Relaxed structures from a DFT study of N on O's site in a stack of monoclinic HfO2(010) between Mo(110) electrodes with 5.6 more O per nm²

They can include metastable forms and reference structures, such as a clean host or a free molecule. Learned potentials proposed many of the starting structures, and made any amorphous part.

A periodic cell (Hf56Mo75NO123), relaxed in r2SCAN:
255
Lattice="10.59 0 0 -1.6816 10.0883 0 -0.1836 -0.7258 30.254" pbc="T T T"
Mo 4.968 2.483 0.048
Mo 7.85 5.635 0.007
Mo 7.552 0.49 0.101
Mo 7.624 3.083 0.088
Mo -0.216 3.829 0.124
Mo -0.074 6.453 0.066
Mo 8.111 8.343 0.056
Mo 0.19 9.104 0.11
Mo 6.168 1.382 2.148
Mo 3.741 3.433 2.135
Mo 3.983 6.118 2.122
Mo 4.215 8.784 2.115
Mo 6.978 9.491 2.147
Mo 0.762 0.04 2.154
Mo 3.472 0.718 2.17
Mo 8.95 2.089 2.239
Mo 1.013 2.713 2.174
Mo 6.437 4.103 2.242
Mo 9.123 4.773 2.241
Mo 1.286 5.443 2.219
Mo 6.652 6.782 2.21
Mo -1.189 7.417 2.22
Mo 1.516 8.096 2.204
Mo 7.405 0.407 4.385
Mo 10.102 1.067 4.397
Mo 2.242 1.748 4.38
Mo 4.939 2.418 4.37
Mo 7.656 3.099 4.387
Mo -0.21 3.765 4.428
Mo 2.503 4.456 4.382
Mo 5.181 5.103 4.4
Mo 7.915 5.778 4.429
Mo 0.038 6.443 4.436
Mo 2.766 7.141 4.401
Mo 5.469 7.796 4.385
Mo 8.187 8.474 4.423
Mo 0.296 9.134 4.415
Mo 3.018 9.809 4.362
Mo 6.198 1.383 6.511
Mo 1.053 2.77 6.542
Mo 0.767 0.035 6.644
Mo 3.493 0.751 6.586
Mo 8.912 2.066 6.612
Mo 3.719 3.439 6.646
Mo 6.394 4.093 6.565
Mo 9.157 4.776 6.63
Mo 6.667 6.778 6.611
Mo 1.519 8.139 6.622
Mo 4.241 8.816 6.614
Mo 6.95 9.444 6.624
Mo 1.264 5.464 6.654
Mo 3.959 6.132 6.652
Mo -1.205 7.429 6.681
Mo 3.062 9.843 8.645
Mo 10.209 1.293 8.682
Mo 5.027 2.365 8.721
Mo 7.563 2.942 8.702
Mo 7.844 5.643 8.737
Mo 0.26 9.196 8.73
Mo 7.41 0.394 8.836
Mo 2.235 1.724 8.794
Mo 2.386 4.319 8.822
Mo 5.268 5.117 8.838
Mo -0.213 3.908 8.866
Mo 0.07 6.55 8.949
Mo 2.694 7.227 8.887
Mo 5.447 7.761 8.861
Mo 7.998 8.433 8.902
O 9.315 0.087 9.976
O 3.525 5.47 10.044
O 9.393 5.431 10.191
O -0.91 8.146 10.193
O -0.279 2.539 10.523
O 2.388 2.909 10.503
O 4.057 7.909 10.521
O 2.133 0.263 10.613
O 6.505 5.257 10.593
O 1.362 7.106 10.635
O 6.799 7.846 10.575
O 4.984 2.776 10.684
O 7.738 2.931 10.681
O 7.009 0.348 10.92
Hf 3.628 1.492 11.539
Hf 8.793 1.407 11.555
Hf 8.034 6.407 11.563
Hf 2.901 6.435 11.766
Hf 0.294 8.682 11.908
Hf 0.942 3.421 12
Hf 6.315 3.616 12.004
Hf 5.467 8.735 11.995
O 2.075 9.718 12.474
O 2.692 4.642 12.58
O 7.907 4.801 12.745
O 7.192 9.762 12.68
O -1.196 7.379 12.852
O -0.404 2.157 13.043
O 2.272 2.182 13.066
O 4.897 2.285 13.117
O 7.552 2.28 13.142
O 6.751 7.296 13.124
O 4.119 7.377 13.088
O 1.495 7.373 13.165
N 0.07 4.741 13.267
O 5.308 4.803 13.377
O -0.636 9.751 13.408
O 6.298 -0.31 13.566
Hf 3.668 3.687 14.134
Hf 9.03 3.717 14.081
Hf 8.176 8.698 14.091
Hf 2.864 8.772 14.177
Hf 0.147 6.366 14.495
Hf 0.97 1.363 14.585
Hf 6.277 1.44 14.608
Hf 5.46 6.462 14.588
O 9.847 0.329 15.231
O 4.49 0.409 15.228
O 3.683 5.425 15.218
O 9.004 5.399 15.245
O 2.389 2.793 15.589
O 7.695 2.802 15.643
O -1.066 7.838 15.639
O 6.882 7.857 15.615
O -0.242 2.787 15.685
O 5.032 2.843 15.716
O 1.606 7.878 15.659
O 4.233 7.851 15.702
O 1.059 5.408 16.046
O 1.878 0.36 16.092
O 7.167 0.377 16.114
O 6.353 5.403 16.061
Hf 3.616 1.434 16.748
Hf 8.928 1.419 16.711
Hf 2.794 6.47 16.722
Hf 8.103 6.468 16.709
Hf 1.042 3.675 17.143
Hf 0.217 8.686 17.13
Hf 6.357 3.669 17.162
Hf 5.518 8.719 17.165
O 3.64 -0.319 17.825
O 8.942 -0.323 17.82
O 2.796 4.713 17.806
O 8.094 4.728 17.82
O -0.376 2.282 18.201
O 4.92 2.278 18.218
O -1.208 7.328 18.184
O 4.079 7.329 18.212
O 2.265 2.29 18.276
O 7.573 2.283 18.292
O 1.435 7.32 18.291
O 6.734 7.323 18.281
O 1.005 -0.337 18.669
O 6.294 -0.337 18.686
O 0.152 4.721 18.656
O 5.443 4.723 18.668
Hf 3.698 3.689 19.311
Hf 8.994 3.679 19.304
Hf 2.854 8.722 19.31
Hf 8.161 8.72 19.303
Hf 0.986 1.403 19.737
Hf 6.287 1.414 19.75
Hf 0.15 6.455 19.75
Hf 5.438 6.468 19.743
O 4.541 0.363 20.425
O 9.837 0.366 20.41
O 3.69 5.421 20.409
O 8.989 5.422 20.4
O 2.421 2.802 20.796
O 7.712 2.814 20.789
O 1.575 7.86 20.8
O 6.867 7.867 20.79
O -0.23 2.807 20.866
O 5.063 2.807 20.871
O -1.07 7.849 20.873
O 4.219 7.845 20.899
O 6.341 5.425 21.246
O 1.893 0.374 21.264
O 7.194 0.374 21.26
O 1.056 5.411 21.251
Hf 3.637 1.414 21.9
Hf 8.937 1.427 21.896
Hf 2.792 6.472 21.915
Hf 8.083 6.477 21.891
Hf 1.062 3.654 22.327
Hf 6.348 3.682 22.317
Hf 0.22 8.715 22.336
Hf 5.5 8.721 22.345
O 3.631 -0.307 23.046
O 8.931 -0.302 23.024
O 2.8 4.724 22.999
O 8.091 4.736 22.972
O -0.358 2.266 23.384
O 4.917 2.281 23.378
O 7.57 2.291 23.427
O -1.22 7.345 23.39
O 1.426 7.33 23.439
O 4.061 7.34 23.438
O 6.715 7.332 23.443
O 2.279 2.282 23.486
O 6.256 -0.312 23.832
O 0.157 4.72 23.814
O 5.439 4.721 23.834
O 1.022 -0.32 23.866
Hf 8.994 3.691 24.45
Hf 3.692 3.676 24.477
Hf 8.175 8.749 24.47
Hf 2.862 8.761 24.528
Hf 6.264 1.444 24.905
Hf 0.156 6.433 24.901
Hf 5.446 6.448 24.93
Hf 1.021 1.395 24.983
O 3.721 5.357 25.638
O 8.998 5.421 25.573
O 9.945 0.313 25.697
O 4.601 0.358 25.74
O 7.675 2.87 25.895
O 1.592 7.799 25.926
O 6.924 7.866 25.916
O -0.275 2.809 25.99
O 5.072 2.82 26.015
O 2.37 2.874 26.003
O -1.029 7.846 26.094
O 4.246 7.769 26.192
O 7.288 0.338 26.271
O 1.021 5.408 26.44
O 6.39 5.475 26.423
O 2.082 0.359 26.479
Hf 8.874 1.514 27.037
Hf 3.677 1.663 27.147
Hf 2.777 6.365 27.12
Hf 8.149 6.497 27.118
Hf 0.294 8.649 27.422
Hf 5.676 8.756 27.371
Hf 6.411 3.735 27.507
Hf 0.872 3.608 27.572
O 8.073 4.83 28.232
O 7.387 2.186 28.328
O 8.695 -0.095 28.396
O -0.462 2.229 28.495
O 2.16 2.341 28.524
O 4.719 3.055 28.507
O 2.138 4.938 28.539
O 6.795 7.381 28.491
O 1.96 7.797 28.458
O -0.897 7.201 28.663
O 3.93 0.479 28.846
O 4.207 6.063 28.835
O 1.099 -0.281 28.929
O 4.489 8.788 29.035
Mo 9.918 0.378 30.073
Mo 2.124 0.998 30.201
Mo 2.174 3.661 30.233
Mo 5.007 4.461 30.17
Mo 2.473 6.341 30.166
Mo 5.384 7.068 30.175
Mo 2.66 8.997 30.191

A periodic cell (Hf56Mo75NO123), relaxed in HSE06:
255
Lattice="10.59 0 0 -1.6816 10.0883 0 -0.1836 -0.7258 30.254" pbc="T T T"
Mo 7.853 5.647 0.032
Mo 7.582 0.494 0.117
Mo 4.964 2.49 0.079
Mo 7.63 3.082 0.107
Mo -0.068 6.472 0.096
Mo 8.101 8.321 0.078
Mo 0.182 9.12 0.142
Mo -0.186 3.827 0.151
Mo 3.748 3.434 2.141
Mo 3.994 6.113 2.132
Mo 4.215 8.786 2.122
Mo 6.988 9.49 2.147
Mo 0.77 0.039 2.16
Mo 3.477 0.717 2.18
Mo 6.171 1.382 2.153
Mo 8.957 2.084 2.248
Mo 1.012 2.709 2.192
Mo 9.132 4.771 2.241
Mo 1.294 5.447 2.233
Mo 6.653 6.778 2.229
Mo -1.179 7.409 2.226
Mo 1.521 8.092 2.216
Mo 6.452 4.095 2.253
Mo 7.407 0.404 4.391
Mo 10.097 1.065 4.396
Mo 2.246 1.748 4.387
Mo 4.946 2.416 4.37
Mo 7.661 3.103 4.378
Mo -0.204 3.758 4.428
Mo 2.507 4.458 4.383
Mo 5.184 5.096 4.401
Mo 7.925 5.773 4.426
Mo 0.041 6.438 4.431
Mo 2.776 7.146 4.402
Mo 5.479 7.792 4.381
Mo 8.197 8.473 4.427
Mo 0.299 9.128 4.415
Mo 3.023 9.805 4.355
Mo 6.206 1.381 6.495
Mo 1.061 2.759 6.53
Mo 0.772 0.033 6.645
Mo 3.505 0.747 6.582
Mo 8.918 2.067 6.604
Mo 3.73 3.433 6.641
Mo 6.404 4.089 6.556
Mo 9.165 4.776 6.621
Mo 1.28 5.452 6.634
Mo 3.97 6.124 6.642
Mo 6.669 6.773 6.591
Mo 1.525 8.138 6.613
Mo 4.241 8.821 6.614
Mo 6.954 9.439 6.619
Mo -1.197 7.426 6.663
Mo 3.076 9.839 8.618
Mo 10.187 1.305 8.66
Mo 5.044 2.362 8.701
Mo 7.561 2.931 8.691
Mo 7.855 5.638 8.71
Mo 0.267 9.198 8.697
Mo 7.433 0.409 8.808
Mo 2.244 1.731 8.766
Mo -0.216 3.908 8.831
Mo 2.408 4.315 8.784
Mo 5.273 5.122 8.819
Mo 5.465 7.739 8.845
Mo 0.074 6.565 8.926
Mo 2.689 7.22 8.862
Mo 7.991 8.425 8.879
O 9.308 0.075 9.934
O 3.53 5.479 10.006
O 9.401 5.437 10.143
O -0.894 8.141 10.134
O -0.287 2.536 10.489
O 2.377 2.913 10.477
O 6.518 5.257 10.549
O 6.793 7.846 10.547
O 4.053 7.923 10.464
O 2.137 0.26 10.577
O 1.364 7.1 10.6
O 4.977 2.773 10.656
O 7.727 2.936 10.663
O 7.02 0.348 10.884
Hf 8.784 1.409 11.52
Hf 3.61 1.5 11.507
Hf 8.027 6.402 11.536
Hf 2.898 6.436 11.732
Hf 0.292 8.689 11.879
Hf 0.93 3.428 11.969
Hf 6.308 3.615 11.979
Hf 5.468 8.744 11.964
O 2.053 9.729 12.462
O 2.676 4.654 12.56
O 7.892 4.804 12.723
O 7.18 9.768 12.659
O -1.205 7.392 12.815
O -0.413 2.168 13.017
O 2.259 2.197 13.042
O 4.886 2.296 13.094
O 7.541 2.288 13.12
O 6.746 7.304 13.098
O 1.489 7.38 13.137
O 4.114 7.386 13.053
N 0.054 4.745 13.245
O 5.29 4.811 13.346
O -0.65 9.756 13.378
O 6.281 -0.305 13.536
Hf 3.661 3.694 14.113
Hf 9.024 3.721 14.062
Hf 8.173 8.704 14.068
Hf 2.859 8.777 14.154
Hf 0.144 6.363 14.477
Hf 0.963 1.366 14.564
Hf 6.27 1.439 14.589
Hf 5.456 6.462 14.567
O 9.85 0.329 15.217
O 4.497 0.405 15.221
O 3.688 5.426 15.206
O 9.008 5.399 15.234
O 2.386 2.789 15.575
O 7.689 2.795 15.632
O -1.068 7.832 15.62
O 1.605 7.873 15.644
O 6.881 7.85 15.598
O -0.245 2.78 15.672
O 5.029 2.837 15.702
O 4.232 7.845 15.685
O 1.065 5.407 16.027
O 6.357 5.404 16.041
O 1.883 0.36 16.07
O 7.174 0.375 16.092
Hf 3.61 1.433 16.736
Hf 8.923 1.417 16.7
Hf 2.789 6.47 16.711
Hf 8.098 6.468 16.697
Hf 1.038 3.679 17.134
Hf 0.215 8.692 17.118
Hf 6.353 3.674 17.15
Hf 5.515 8.722 17.153
O 3.625 -0.315 17.824
O 8.929 -0.319 17.818
O 2.782 4.718 17.805
O 8.08 4.732 17.818
O -0.383 2.291 18.196
O 4.913 2.287 18.213
O -1.215 7.338 18.176
O 4.073 7.338 18.206
O 2.258 2.299 18.27
O 7.565 2.292 18.287
O 1.428 7.33 18.285
O 6.727 7.334 18.275
O 0.138 4.725 18.646
O 0.991 -0.332 18.658
O 6.28 -0.331 18.674
O 5.43 4.728 18.658
Hf 3.695 3.693 19.309
Hf 8.989 3.683 19.302
Hf 2.85 8.726 19.308
Hf 8.157 8.725 19.301
Hf 0.981 1.402 19.737
Hf 6.282 1.413 19.748
Hf 0.146 6.454 19.749
Hf 5.434 6.467 19.742
O 4.546 0.362 20.431
O 9.842 0.366 20.417
O 3.696 5.42 20.417
O 8.995 5.421 20.407
O 2.419 2.795 20.799
O 7.712 2.807 20.792
O 1.574 7.853 20.804
O 6.866 7.859 20.793
O -0.231 2.799 20.872
O 5.062 2.8 20.875
O -1.07 7.842 20.879
O 4.219 7.839 20.903
O 6.35 5.423 21.244
O 1.899 0.371 21.264
O 7.199 0.373 21.26
O 1.061 5.411 21.251
Hf 3.633 1.412 21.907
Hf 8.933 1.426 21.905
Hf 2.787 6.469 21.923
Hf 8.08 6.474 21.899
Hf 1.059 3.657 22.337
Hf 6.348 3.684 22.324
Hf 0.219 8.717 22.346
Hf 5.498 8.725 22.352
O 8.922 -0.301 23.038
O 2.787 4.726 23.014
O 8.081 4.738 22.991
O 3.622 -0.305 23.06
O -0.364 2.276 23.4
O 4.912 2.286 23.39
O 7.565 2.298 23.438
O 4.056 7.348 23.45
O -1.224 7.353 23.407
O 2.273 2.289 23.497
O 1.422 7.337 23.454
O 6.71 7.34 23.455
O 6.247 -0.31 23.844
O 0.147 4.723 23.826
O 5.427 4.723 23.838
O 1.014 -0.317 23.879
Hf 3.69 3.675 24.49
Hf 8.992 3.692 24.47
Hf 2.858 8.763 24.544
Hf 8.173 8.754 24.487
Hf 6.261 1.442 24.924
Hf 0.154 6.429 24.925
Hf 5.442 6.444 24.943
Hf 1.02 1.391 25.006
O 9.006 5.419 25.601
O 9.949 0.314 25.716
O 3.727 5.353 25.655
O 4.607 0.357 25.764
O 7.674 2.86 25.914
O 6.923 7.865 25.938
O -0.276 2.802 26.025
O 5.068 2.814 26.038
O 2.375 2.857 26.019
O 1.596 7.79 25.951
O -1.025 7.836 26.133
O 4.25 7.759 26.213
O 7.288 0.338 26.296
O 6.398 5.471 26.432
O 2.088 0.348 26.506
O 1.025 5.403 26.467
Hf 8.871 1.509 27.067
Hf 2.781 6.353 27.143
Hf 8.136 6.494 27.14
Hf 3.672 1.664 27.175
Hf 5.672 8.755 27.398
Hf 6.405 3.736 27.537
Hf 0.303 8.64 27.46
Hf 0.863 3.611 27.614
O 8.049 4.842 28.266
O 8.68 -0.096 28.424
O 7.402 2.207 28.356
O -0.455 2.193 28.54
O 2.16 2.346 28.549
O 4.723 3.046 28.539
O 6.791 7.386 28.515
O 1.99 7.784 28.484
O 2.157 4.928 28.562
O -0.89 7.212 28.722
O 3.909 0.485 28.902
O 4.214 6.049 28.884
O 1.12 -0.281 28.964
O 4.504 8.782 29.081
Mo 9.921 0.396 30.079
Mo 2.145 1.005 30.214
Mo 2.156 3.659 30.245
Mo 5.009 4.476 30.198
Mo 2.47 6.347 30.173
Mo 5.399 7.066 30.196
Mo 2.662 8.992 30.215
